Relaxed surfaces of Zr8C2N (C2/m)

Miller indices refer to the conventional cell with roughly a = 10.5 Å, b = 7.8 Å, c = 5.0 Å, beta = 90.9°. A slab's termination, or an adsorbate's site, needn't be the most stable one. Unless it was free, the lattice is the bulk crystal's, which may come from another functional.

A (001) slab with N added as an adsorbate (4 C, 3 N and 16 Zr atoms), relaxed in RPBE with the first 11 atoms held:
23
Lattice="6.5367 0 0 -1.8971 6.2553 0 0 0 22.5606" pbc="T T F"
Zr 5.104 1.063 6.167
C 3.3 2.401 6.299
Zr 1.87 0.664 6.353
Zr 4.547 4.274 6.353
Zr 1.463 3.763 6.576
N -1.869 6.234 7.459
Zr 0.142 1.908 8.683
Zr 2.855 5.566 8.683
Zr 3.329 2.379 8.826
Zr -0.394 5.141 8.813
C 1.431 3.787 8.851
C 3.417 2.408 11.207
Zr 1.437 3.662 11.232
Zr 5.364 1.214 11.274
Zr 4.573 4.369 11.276
Zr 2.136 0.534 11.466
N -1.82 6.124 12.606
Zr 3.464 2.485 13.506
Zr 2.623 5.663 13.597
C 1.522 3.683 13.762
N 2.525 0.541 13.913
Zr 0.533 1.668 13.857
Zr -0.38 4.868 13.861

A (001) slab with H added as an adsorbate (4 C, 1 H, 2 N and 16 Zr atoms), relaxed in r2SCAN with the first 11 atoms held:
23
Lattice="6.4989 0 0 -1.9041 6.2137 0 0 0 22.5189" pbc="T T F"
Zr 5.072 1.055 6.175
Zr 1.849 0.656 6.345
C 3.279 2.381 6.314
Zr 4.509 4.254 6.345
Zr 1.44 3.741 6.565
N -1.876 6.193 7.451
Zr 0.138 1.888 8.677
Zr 2.83 5.528 8.677
Zr 3.302 2.364 8.811
C 1.411 3.762 8.827
Zr -0.402 5.103 8.794
Zr 5.157 0.997 11.235
C 3.333 2.343 11.199
Zr 1.449 3.733 11.203
Zr 1.922 0.564 11.348
Zr 4.619 4.215 11.347
N -1.779 6.122 12.508
Zr 3.305 2.364 13.444
Zr 0.259 1.807 13.717
C 1.461 3.726 13.721
Zr 2.942 5.44 13.716
Zr -0.339 5.054 13.873
H 6.494 0.005 14.986

A (001) slab with H added as an adsorbate (4 C, 1 H, 2 N and 16 Zr atoms), relaxed in r2SCAN with the first 11 atoms held:
23
Lattice="6.4989 0 0 -1.9041 6.2137 0 0 0 22.5189" pbc="T T F"
Zr 5.072 1.055 6.175
Zr 1.849 0.656 6.345
C 3.279 2.381 6.314
Zr 4.509 4.254 6.345
Zr 1.44 3.741 6.565
N -1.876 6.193 7.451
Zr 0.138 1.888 8.677
Zr 2.83 5.528 8.677
Zr 3.302 2.364 8.811
C 1.411 3.762 8.827
Zr -0.402 5.103 8.794
Zr 5.154 0.997 11.201
C 3.337 2.338 11.207
Zr 1.457 3.727 11.213
Zr 1.925 0.57 11.354
Zr 4.612 4.208 11.352
N -1.792 6.131 12.58
Zr 3.346 2.333 13.495
Zr 0.182 1.882 13.663
C 1.476 3.715 13.71
Zr 2.847 5.49 13.661
Zr -0.33 5.049 13.824
H 4.896 1.185 14.623

A (001) slab with N added as an adsorbate (4 C, 3 N and 16 Zr atoms), relaxed in r2SCAN with the first 11 atoms held:
23
Lattice="6.4989 0 0 -1.9041 6.2137 0 0 0 22.5189" pbc="T T F"
Zr 5.072 1.055 6.175
Zr 1.849 0.656 6.345
C 3.279 2.381 6.314
Zr 4.509 4.254 6.345
Zr 1.44 3.741 6.565
N -1.876 6.193 7.451
Zr 0.138 1.888 8.677
Zr 2.83 5.528 8.677
Zr 3.302 2.364 8.811
C 1.411 3.762 8.827
Zr -0.402 5.103 8.794
Zr 5.329 1.215 11.246
C 3.391 2.399 11.186
Zr 1.418 3.647 11.202
Zr 4.539 4.351 11.25
Zr 2.113 0.537 11.429
N -1.833 6.093 12.574
Zr 3.437 2.475 13.471
Zr 2.601 5.639 13.561
C 1.503 3.669 13.714
Zr 0.518 1.666 13.81
Zr -0.394 4.84 13.818
N 2.5 0.544 13.851

A (001) slab (4 C, 2 N and 16 Zr atoms), relaxed in r2SCAN with the first 11 atoms held:
22
Lattice="6.4989 0 0 -1.9041 6.2137 0 0 0 22.5189" pbc="T T F"
Zr 5.072 1.055 6.175
Zr 1.849 0.656 6.345
C 3.279 2.381 6.314
Zr 4.509 4.254 6.345
Zr 1.44 3.741 6.565
N -1.876 6.193 7.451
Zr 0.138 1.888 8.677
Zr 2.83 5.528 8.677
Zr 3.302 2.364 8.811
C 1.411 3.762 8.827
Zr -0.402 5.103 8.794
Zr 5.155 0.998 11.223
C 3.339 2.337 11.194
Zr 1.446 3.734 11.208
Zr 1.922 0.57 11.343
Zr 4.612 4.212 11.34
N -1.778 6.119 12.568
Zr 3.31 2.361 13.453
Zr 0.243 1.843 13.674
C 1.472 3.717 13.711
Zr 2.9 5.443 13.671
Zr -0.323 5.042 13.847
